Relaxed structures: P63/mmc Tl(0001) on P63/mmc Ru(0001)

4 cells of Tl(0001) on 7 of Ru(0001), with [2-1-10] along [5-4-10]; the film is strained by +2.1% and +2.1% in the plane and −2.0% along its normal. The learned potential PET-MAD placed the film on the substrate, for up to three pairs of terminations. DFT then relaxed up to 6 Å on each side of the interface, with the rest of the substrate held and the rest of the film rigid, and the same atoms of each slab alone.

The interface (Ru42Tl20), relaxed in r2SCAN+rVV10:
62
Lattice="-1.3496 7.0126 0 -5.3983 -4.6751 0 0 0 38.4" pbc="T T F"
Ru -5.397 -3.118 7.231
Ru -4.048 -0.78 7.231
Ru -1.349 -0.78 7.231
Ru -5.397 1.557 7.231
Ru -2.698 1.557 7.231
Ru -4.048 3.895 7.231
Ru -1.349 3.895 7.231
Ru -5.398 -1.558 9.283
Ru -2.699 -1.558 9.283
Ru -4.049 0.779 9.283
Ru -1.349 0.78 9.283
Ru -5.398 3.117 9.283
Ru -2.699 3.117 9.283
Ru -1.349 5.455 9.283
Ru -5.399 -3.118 11.434
Ru -4.049 -0.78 11.434
Ru -1.35 -0.78 11.434
Ru -5.399 1.557 11.434
Ru -2.7 1.557 11.434
Ru -4.049 3.895 11.434
Ru -1.35 3.895 11.434
Ru -5.406 -1.552 13.585
Ru -2.701 -1.554 13.587
Ru -4.058 0.782 13.584
Ru -1.351 0.778 13.585
Ru -5.402 3.115 13.586
Ru -2.7 3.123 13.585
Ru -1.353 5.456 13.583
Ru -5.396 -3.105 15.697
Ru -4.05 -0.779 15.702
Ru -1.344 -0.782 15.715
Ru -5.412 1.559 15.719
Ru -2.707 1.562 15.687
Ru -4.059 3.902 15.702
Ru -1.352 3.91 15.719
Ru -4.035 0.781 17.739
Ru -1.353 0.803 17.728
Ru -2.717 3.111 17.737
Ru -5.401 -1.554 17.769
Ru -2.703 -1.548 17.772
Ru -5.401 3.13 17.773
Ru -1.353 5.465 17.802
Tl -4.072 -2.261 20.223
Tl -1.562 -0.114 20.278
Tl -4.783 1.551 20.263
Tl -1.739 3.593 20.255
Tl -4.805 -4.111 22.935
Tl -5.303 -0.585 22.923
Tl -2.69 1.719 22.915
Tl -3.358 5.117 22.947
Tl -4.1 -2.24 25.706
Tl -1.401 0.097 25.706
Tl -4.775 1.266 25.706
Tl -2.076 3.604 25.706
Tl -5.451 -0.684 28.39
Tl -2.752 1.654 28.39
Tl -6.126 2.822 28.39
Tl -3.427 5.16 28.39
Tl -4.099 -2.241 31.147
Tl -1.4 0.097 31.147
Tl -4.774 1.265 31.147
Tl -2.075 3.603 31.147

The strained slab of P63/mmc Tl(0001) alone (Tl20), relaxed in r2SCAN+rVV10:
20
Lattice="-1.3496 7.0126 0 -5.3983 -4.6751 0 0 0 24" pbc="T T F"
Tl -4.042 -2.092 6.64
Tl -1.343 0.245 6.64
Tl -4.717 1.414 6.64
Tl -2.018 3.752 6.64
Tl -4.711 -4.019 9.349
Tl -2.012 -1.682 9.349
Tl -5.386 -0.513 9.349
Tl -2.687 1.825 9.349
Tl -4.045 -2.102 11.999
Tl -1.346 0.236 11.999
Tl -4.72 1.405 11.999
Tl -2.021 3.742 11.999
Tl -4.721 -4.052 14.683
Tl -2.022 -1.714 14.683
Tl -5.396 -0.545 14.683
Tl -2.697 1.792 14.683
Tl -4.044 -2.102 17.44
Tl -1.345 0.235 17.44
Tl -4.719 1.404 17.44
Tl -2.02 3.742 17.44
